Relaxed surfaces of Pr3Si6N11 (P4bm)

Miller indices refer to the conventional cell with roughly a = 10.1 Å, c = 4.8 Å. A slab's termination, or an adsorbate's site, needn't be the most stable one. Unless it was free, the lattice is the bulk crystal's, which may come from another functional.

A (110) slab (66 N, 18 Pr and 36 Si atoms), relaxed in r2SCAN+rVV10 with the first 52 atoms held:
120
Lattice="4.8452 0 0 0 14.2983 0 0 0 37.0075" pbc="T T F"
Pr 0.1 3.575 13.951
Si 2.619 9.208 13.991
Si 2.619 12.24 13.991
N 3.146 1.854 14.222
N 3.146 5.295 14.222
Pr 0.004 0 14.929
Pr 0.004 7.149 14.929
N 3.146 9.003 15.636
N 3.146 12.444 15.636
Si 2.619 2.058 15.867
Si 2.619 5.091 15.867
Pr 0.1 10.724 15.907
N 0.906 2.188 16.043
N 0.906 4.962 16.043
N 3.409 3.575 16.321
N 3.146 0.707 16.783
Si 0.243 3.575 16.831
N 3.146 6.442 16.783
Si 2.619 8.087 16.988
Si 2.619 13.36 16.988
N 0.906 8.263 17.117
N 0.906 13.185 17.117
Pr 0.1 0.978 18.504
N 0.393 3.575 18.504
Pr 0.1 6.171 18.504
N 3.409 8.541 18.504
Si 0.243 9.051 18.504
N 0.393 10.724 18.504
Si 0.243 12.396 18.504
N 3.409 12.907 18.504
N 0.906 8.263 19.891
N 0.906 13.185 19.891
Si 2.619 8.087 20.02
Si 2.619 13.36 20.02
N 3.146 0.707 20.224
Si 0.243 3.575 20.176
N 3.146 6.442 20.224
N 3.409 3.575 20.687
N 0.906 2.188 20.965
N 0.906 4.962 20.965
Si 2.619 2.058 21.14
Si 2.619 5.091 21.14
Pr 0.1 10.724 21.1
N 3.146 9.003 21.371
N 3.146 12.444 21.371
Pr 0.004 0 22.078
Pr 0.004 7.149 22.078
N 3.146 1.854 22.785
N 3.146 5.295 22.785
Si 2.619 9.208 23.016
Si 2.619 12.24 23.016
Pr 0.1 3.575 23.057
Pr 0.188 0.189 8.009
N 3.406 1.649 8.368
N 3.073 4.997 8.594
Pr 0.26 4.094 8.653
N 0.782 9.334 9.015
N 0.805 12.219 9.016
N 3.262 10.692 9.132
Si 2.392 9.171 9.157
Si 2.442 12.166 9.219
Si 0.118 10.737 9.613
N 3.229 13.561 9.571
N 3.078 7.801 9.667
Si 2.745 0.99 9.781
Si 2.632 6.087 9.788
N 1.034 1.077 9.984
N 0.92 5.999 10.047
Pr 0.091 8.046 11.249
N 3.481 1.342 11.333
Si 0.29 1.931 11.31
N 0.394 3.575 11.317
N 0.251 10.792 11.314
Si 0.237 5.242 11.404
N 3.424 5.784 11.391
Pr 0.172 13.331 11.484
N 0.939 1.143 12.722
N 0.904 6.005 12.801
Si 2.643 0.953 12.858
Si 2.617 6.221 12.877
Si 0.213 10.707 13.001
N 3.145 7.866 13.086
N 3.136 13.588 13.053
N 3.398 10.731 13.548
N 0.908 9.359 13.807
N 0.902 12.121 13.774
N 0.908 9.359 23.2
N 0.902 12.121 23.234
N 3.398 10.731 23.46
N 3.145 7.866 23.922
Si 0.213 10.707 24.006
N 3.136 13.588 23.955
Si 2.643 0.953 24.15
Si 2.617 6.221 24.131
N 0.904 6.005 24.206
N 0.939 1.143 24.286
Pr 0.172 13.331 25.523
Si 0.237 5.242 25.603
N 3.424 5.784 25.617
N 3.481 1.342 25.674
Si 0.29 1.931 25.697
N 0.394 3.575 25.691
N 0.251 10.792 25.693
Pr 0.091 8.046 25.758
N 1.034 1.077 27.024
N 0.92 5.999 26.96
Si 2.745 0.99 27.226
Si 2.632 6.087 27.22
N 3.078 7.801 27.34
Si 0.118 10.737 27.395
N 3.229 13.561 27.436
Si 2.442 12.166 27.788
Si 2.392 9.171 27.851
N 3.262 10.692 27.876
N 0.782 9.334 27.993
N 0.805 12.219 27.992
Pr 0.26 4.094 28.355
N 3.073 4.997 28.414
N 3.406 1.649 28.64
Pr 0.188 0.189 28.999
